Relaxed structures from a DFT study of the reaction H2 → H* + H* (dissociative adsorption) on bare Cu(111)

They can include metastable forms and reference structures, such as a clean host or a free molecule. Learned potentials proposed many of the starting structures, and made any amorphous part.

A slab (Cu64H2), relaxed in r2SCAN+rVV10 with the first 32 atoms held:
66
Lattice="10.07 0 0 -5.035 8.7209 0 0 0 22.5" pbc="T T F"
Cu 0 1.454 6
Cu 2.518 1.454 6
Cu 5.035 1.454 6
Cu 7.553 1.454 6
Cu -1.259 3.634 6
Cu 1.259 3.634 6
Cu 3.776 3.634 6
Cu 6.294 3.634 6
Cu -2.517 5.814 6
Cu 0 5.814 6
Cu 2.517 5.814 6
Cu 5.035 5.814 6
Cu -3.776 7.994 6
Cu -1.259 7.994 6
Cu 1.259 7.994 6
Cu 3.776 7.994 6
Cu 1.259 0.727 8.056
Cu 3.776 0.727 8.056
Cu 6.294 0.727 8.056
Cu 8.811 0.727 8.056
Cu 0 2.907 8.056
Cu 2.517 2.907 8.056
Cu 5.035 2.907 8.056
Cu 7.552 2.907 8.056
Cu -1.259 5.087 8.056
Cu 1.259 5.087 8.056
Cu 3.776 5.087 8.056
Cu 6.294 5.087 8.056
Cu -2.518 7.267 8.056
Cu 0 7.267 8.056
Cu 2.518 7.267 8.056
Cu 5.035 7.267 8.056
Cu 2.509 0.005 10.1
Cu 5.027 0.004 10.1
Cu 7.544 0.004 10.1
Cu 10.062 0.005 10.1
Cu 1.251 2.185 10.1
Cu 3.768 2.185 10.1
Cu 6.286 2.186 10.102
Cu 8.803 2.185 10.1
Cu -0.008 4.365 10.1
Cu 2.509 4.365 10.1
Cu 5.027 4.365 10.102
Cu 7.544 4.365 10.102
Cu -1.267 6.546 10.1
Cu 1.251 6.545 10.1
Cu 3.768 6.546 10.1
Cu 6.286 6.546 10.1
Cu -0.01 1.459 12.137
Cu 2.507 1.459 12.137
Cu 5.024 1.458 12.135
Cu 7.543 1.458 12.135
Cu -1.268 3.639 12.136
Cu 1.249 3.64 12.137
Cu 3.765 3.639 12.136
Cu 6.284 3.64 12.141
Cu -2.527 5.821 12.135
Cu -0.01 5.82 12.137
Cu 2.507 5.82 12.136
Cu 5.024 5.821 12.135
Cu -3.786 8 12.137
Cu -1.269 8 12.137
Cu 1.249 8 12.137
Cu 3.766 8 12.137
H 6.346 3.227 15.405
H 6.285 3.967 15.421

A slab (Cu64H2), relaxed in r2SCAN+rVV10 with the first 32 atoms held:
66
Lattice="10.07 0 0 -5.035 8.7209 0 0 0 22.5" pbc="T T F"
Cu 0 1.454 6
Cu 2.518 1.454 6
Cu 5.035 1.454 6
Cu 7.552 1.454 6
Cu -1.259 3.634 6
Cu 1.259 3.634 6
Cu 3.776 3.634 6
Cu 6.294 3.634 6
Cu -2.518 5.814 6
Cu 0 5.814 6
Cu 2.518 5.814 6
Cu 5.035 5.814 6
Cu -3.776 7.994 6
Cu -1.259 7.994 6
Cu 1.259 7.994 6
Cu 3.776 7.994 6
Cu 1.259 0.727 8.056
Cu 3.776 0.727 8.056
Cu 6.294 0.727 8.056
Cu 8.811 0.727 8.056
Cu 0 2.907 8.056
Cu 2.518 2.907 8.056
Cu 5.035 2.907 8.056
Cu 7.552 2.907 8.056
Cu -1.259 5.087 8.056
Cu 1.259 5.087 8.056
Cu 3.776 5.087 8.056
Cu 6.294 5.087 8.056
Cu -2.518 7.267 8.056
Cu 0 7.267 8.056
Cu 2.518 7.267 8.056
Cu 5.035 7.267 8.056
Cu 2.509 0.005 10.101
Cu 5.027 0.004 10.1
Cu 7.544 0.004 10.101
Cu 10.062 0.005 10.101
Cu 1.251 2.185 10.101
Cu 3.768 2.185 10.101
Cu 6.286 2.185 10.101
Cu 8.803 2.185 10.101
Cu -0.008 4.365 10.101
Cu 2.509 4.365 10.101
Cu 5.027 4.365 10.101
Cu 7.544 4.365 10.101
Cu -1.267 6.546 10.1
Cu 1.251 6.545 10.101
Cu 3.768 6.546 10.1
Cu 6.286 6.546 10.101
Cu -0.01 1.459 12.137
Cu 2.507 1.459 12.137
Cu 5.025 1.459 12.137
Cu 7.543 1.459 12.137
Cu -1.268 3.64 12.137
Cu 1.249 3.64 12.137
Cu 3.765 3.64 12.136
Cu 6.284 3.64 12.138
Cu -2.527 5.821 12.136
Cu -0.01 5.82 12.137
Cu 2.507 5.82 12.137
Cu 5.025 5.821 12.136
Cu -3.786 8 12.137
Cu -1.269 8 12.137
Cu 1.249 8 12.137
Cu 3.766 8 12.137
H 6.007 4.33 15.041
H 6.096 4.057 15.728

A slab (Cu64H2), relaxed in r2SCAN+rVV10 with the first 32 atoms held:
66
Lattice="10.07 0 0 -5.035 8.7209 0 0 0 22.5" pbc="T T F"
Cu 0 1.454 6
Cu 2.518 1.454 6
Cu 5.035 1.454 6
Cu 7.553 1.454 6
Cu -1.259 3.634 6
Cu 1.259 3.634 6
Cu 3.776 3.634 6
Cu 6.294 3.634 6
Cu -2.517 5.814 6
Cu 0 5.814 6
Cu 2.517 5.814 6
Cu 5.035 5.814 6
Cu -3.776 7.994 6
Cu -1.259 7.994 6
Cu 1.259 7.994 6
Cu 3.776 7.994 6
Cu 1.259 0.727 8.056
Cu 3.776 0.727 8.056
Cu 6.294 0.727 8.056
Cu 8.811 0.727 8.056
Cu 0 2.907 8.056
Cu 2.517 2.907 8.056
Cu 5.035 2.907 8.056
Cu 7.552 2.907 8.056
Cu -1.259 5.087 8.056
Cu 1.259 5.087 8.056
Cu 3.776 5.087 8.056
Cu 6.294 5.087 8.056
Cu -2.518 7.267 8.056
Cu 0 7.267 8.056
Cu 2.518 7.267 8.056
Cu 5.035 7.267 8.056
Cu 2.511 0.005 10.098
Cu 5.029 0.014 10.111
Cu 7.541 0.013 10.107
Cu 10.066 0.003 10.09
Cu 1.234 2.176 10.115
Cu 3.781 2.184 10.106
Cu 6.302 2.174 10.092
Cu 8.792 2.182 10.107
Cu -0.004 4.362 10.096
Cu 2.513 4.363 10.093
Cu 5.034 4.354 10.106
Cu 7.536 4.358 10.112
Cu -1.265 6.544 10.097
Cu 1.254 6.542 10.095
Cu 6.286 6.544 10.097
Cu 3.768 6.564 10.114
Cu 2.512 1.456 12.125
Cu 1.252 3.637 12.132
Cu 3.75 3.649 12.13
Cu -1.247 3.666 12.123
Cu -2.528 5.817 12.134
Cu -0.009 5.818 12.136
Cu 2.511 5.818 12.131
Cu 5.03 5.815 12.123
Cu -3.768 7.987 12.124
Cu -1.268 7.999 12.133
Cu 1.235 7.968 12.122
Cu -0.009 1.455 12.18
Cu 5.032 1.46 12.179
Cu 6.287 3.629 12.179
Cu 3.77 7.999 12.179
Cu 7.543 1.459 12.252
H 8.831 0.711 13.133
H 6.26 2.198 13.145

A slab (Cu64H2), relaxed in r2SCAN+rVV10 with the first 32 atoms held:
66
Lattice="10.07 0 0 -5.035 8.7209 0 0 0 22.5" pbc="T T F"
Cu 0 1.454 6
Cu 2.518 1.454 6
Cu 5.035 1.454 6
Cu 7.553 1.454 6
Cu -1.259 3.634 6
Cu 1.259 3.634 6
Cu 3.776 3.634 6
Cu 6.294 3.634 6
Cu -2.517 5.814 6
Cu 0 5.814 6
Cu 2.517 5.814 6
Cu 5.035 5.814 6
Cu -3.776 7.994 6
Cu -1.259 7.994 6
Cu 1.259 7.994 6
Cu 3.776 7.994 6
Cu 1.259 0.727 8.056
Cu 3.776 0.727 8.056
Cu 6.294 0.727 8.056
Cu 8.811 0.727 8.056
Cu 0 2.907 8.056
Cu 2.517 2.907 8.056
Cu 5.035 2.907 8.056
Cu 7.552 2.907 8.056
Cu -1.259 5.087 8.056
Cu 1.259 5.087 8.056
Cu 3.776 5.087 8.056
Cu 6.294 5.087 8.056
Cu -2.518 7.267 8.056
Cu 0 7.267 8.056
Cu 2.518 7.267 8.056
Cu 5.035 7.267 8.056
Cu 2.517 0 10.098
Cu 5.033 0.021 10.112
Cu 7.541 0.001 10.093
Cu 10.062 0.003 10.101
Cu 1.252 2.186 10.101
Cu 3.768 2.181 10.089
Cu 6.289 2.203 10.113
Cu 8.803 2.184 10.099
Cu -0.008 4.368 10.094
Cu 2.525 4.356 10.119
Cu 5.028 4.365 10.095
Cu 7.53 4.353 10.114
Cu -3.781 6.547 10.088
Cu -1.278 6.531 10.111
Cu 1.252 6.544 10.088
Cu 3.784 6.536 10.118
Cu 2.495 1.445 12.126
Cu 7.56 1.449 12.123
Cu -0.009 1.458 12.139
Cu -1.253 3.627 12.124
Cu 1.248 3.638 12.133
Cu -0.002 5.818 12.128
Cu 2.514 5.817 12.129
Cu -3.782 8.018 12.126
Cu -1.261 7.995 12.124
Cu 1.254 7.993 12.128
Cu 3.766 8 12.132
Cu 5.031 1.449 12.176
Cu 3.75 3.621 12.173
Cu -2.517 5.819 12.175
Cu 5.034 5.844 12.173
Cu 6.279 3.64 12.269
H 4.987 2.848 13.124
H 6.317 5.165 13.123

A slab (Cu64H2), relaxed in r2SCAN+rVV10 with the first 32 atoms held:
66
Lattice="10.07 0 0 -5.035 8.7209 0 0 0 22.5" pbc="T T F"
Cu 0 1.454 6
Cu 2.518 1.454 6
Cu 5.035 1.454 6
Cu 7.553 1.454 6
Cu -1.259 3.634 6
Cu 1.259 3.634 6
Cu 3.776 3.634 6
Cu 6.294 3.634 6
Cu -2.517 5.814 6
Cu 0 5.814 6
Cu 2.517 5.814 6
Cu 5.035 5.814 6
Cu -3.776 7.994 6
Cu -1.259 7.994 6
Cu 1.259 7.994 6
Cu 3.776 7.994 6
Cu 1.259 0.727 8.056
Cu 3.776 0.727 8.056
Cu 6.294 0.727 8.056
Cu 8.811 0.727 8.056
Cu 0 2.907 8.056
Cu 2.517 2.907 8.056
Cu 5.035 2.907 8.056
Cu 7.552 2.907 8.056
Cu -1.259 5.087 8.056
Cu 1.259 5.087 8.056
Cu 3.776 5.087 8.056
Cu 6.294 5.087 8.056
Cu -2.518 7.267 8.056
Cu 0 7.267 8.056
Cu 2.518 7.267 8.056
Cu 5.035 7.267 8.056
Cu 2.512 0.005 10.095
Cu 5.03 0.012 10.106
Cu 7.543 0.012 10.102
Cu 10.064 0.005 10.098
Cu 1.254 2.184 10.095
Cu 3.783 2.191 10.128
Cu 6.283 2.196 10.089
Cu 8.797 2.18 10.109
Cu -0.009 4.363 10.093
Cu 2.519 4.362 10.106
Cu 5.037 4.355 10.09
Cu 7.527 4.354 10.129
Cu -1.267 6.543 10.092
Cu 1.252 6.544 10.092
Cu 3.777 6.535 10.103
Cu 6.282 6.541 10.108
Cu -0.005 1.456 12.129
Cu 2.513 1.459 12.13
Cu -1.252 3.646 12.133
Cu 1.249 3.635 12.127
Cu -2.51 5.826 12.132
Cu -0.01 5.817 12.132
Cu 2.491 5.833 12.127
Cu -3.785 8 12.131
Cu -1.271 7.998 12.129
Cu 1.252 7.975 12.129
Cu 3.773 8 12.119
Cu 5.035 1.432 12.181
Cu 7.547 1.459 12.172
Cu 3.75 3.66 12.179
Cu 5.031 5.819 12.171
Cu 6.272 3.626 12.268
H 6.317 2.116 13.136
H 4.987 4.423 13.131

A slab (Cu64H2), relaxed in r2SCAN+rVV10 with the first 32 atoms held:
66
Lattice="10.07 0 0 -5.035 8.7209 0 0 0 22.5" pbc="T T F"
Cu 0 1.454 6
Cu 2.518 1.454 6
Cu 5.035 1.454 6
Cu 7.552 1.454 6
Cu -1.259 3.634 6
Cu 1.259 3.634 6
Cu 3.776 3.634 6
Cu 6.294 3.634 6
Cu -2.518 5.814 6
Cu 0 5.814 6
Cu 2.518 5.814 6
Cu 5.035 5.814 6
Cu -3.776 7.994 6
Cu -1.259 7.994 6
Cu 1.259 7.994 6
Cu 3.776 7.994 6
Cu 1.259 0.727 8.056
Cu 3.776 0.727 8.056
Cu 6.294 0.727 8.056
Cu 8.811 0.727 8.056
Cu 0 2.907 8.056
Cu 2.518 2.907 8.056
Cu 5.035 2.907 8.056
Cu 7.552 2.907 8.056
Cu -1.259 5.087 8.056
Cu 1.259 5.087 8.056
Cu 3.776 5.087 8.056
Cu 6.294 5.087 8.056
Cu -2.518 7.267 8.056
Cu 0 7.267 8.056
Cu 2.518 7.267 8.056
Cu 5.035 7.267 8.056
Cu 2.513 0.003 10.093
Cu 5.033 0.013 10.102
Cu 7.54 0.013 10.101
Cu 10.062 0.003 10.093
Cu 1.252 2.185 10.092
Cu 3.781 2.178 10.106
Cu 6.287 2.202 10.087
Cu 8.793 2.179 10.105
Cu -0.007 4.367 10.09
Cu 2.51 4.367 10.09
Cu 5.036 4.355 10.104
Cu 7.54 4.356 10.103
Cu -1.282 6.535 10.11
Cu 1.252 6.549 10.086
Cu 3.787 6.534 10.11
Cu 6.288 6.547 10.086
Cu -0.01 1.457 12.123
Cu 2.51 1.458 12.125
Cu -1.232 3.64 12.115
Cu 1.251 3.639 12.125
Cu 3.733 3.641 12.114
Cu -0.009 5.821 12.123
Cu 2.509 5.822 12.122
Cu -3.785 8.018 12.117
Cu -1.267 8.002 12.12
Cu 1.25 7.979 12.123
Cu 3.767 8.002 12.117
Cu 5.031 1.462 12.171
Cu 7.538 1.462 12.171
Cu 6.287 3.635 12.243
Cu -2.528 5.819 12.172
Cu 5.029 5.821 12.17
H 6.286 2.156 13.132
H 6.285 5.126 13.118
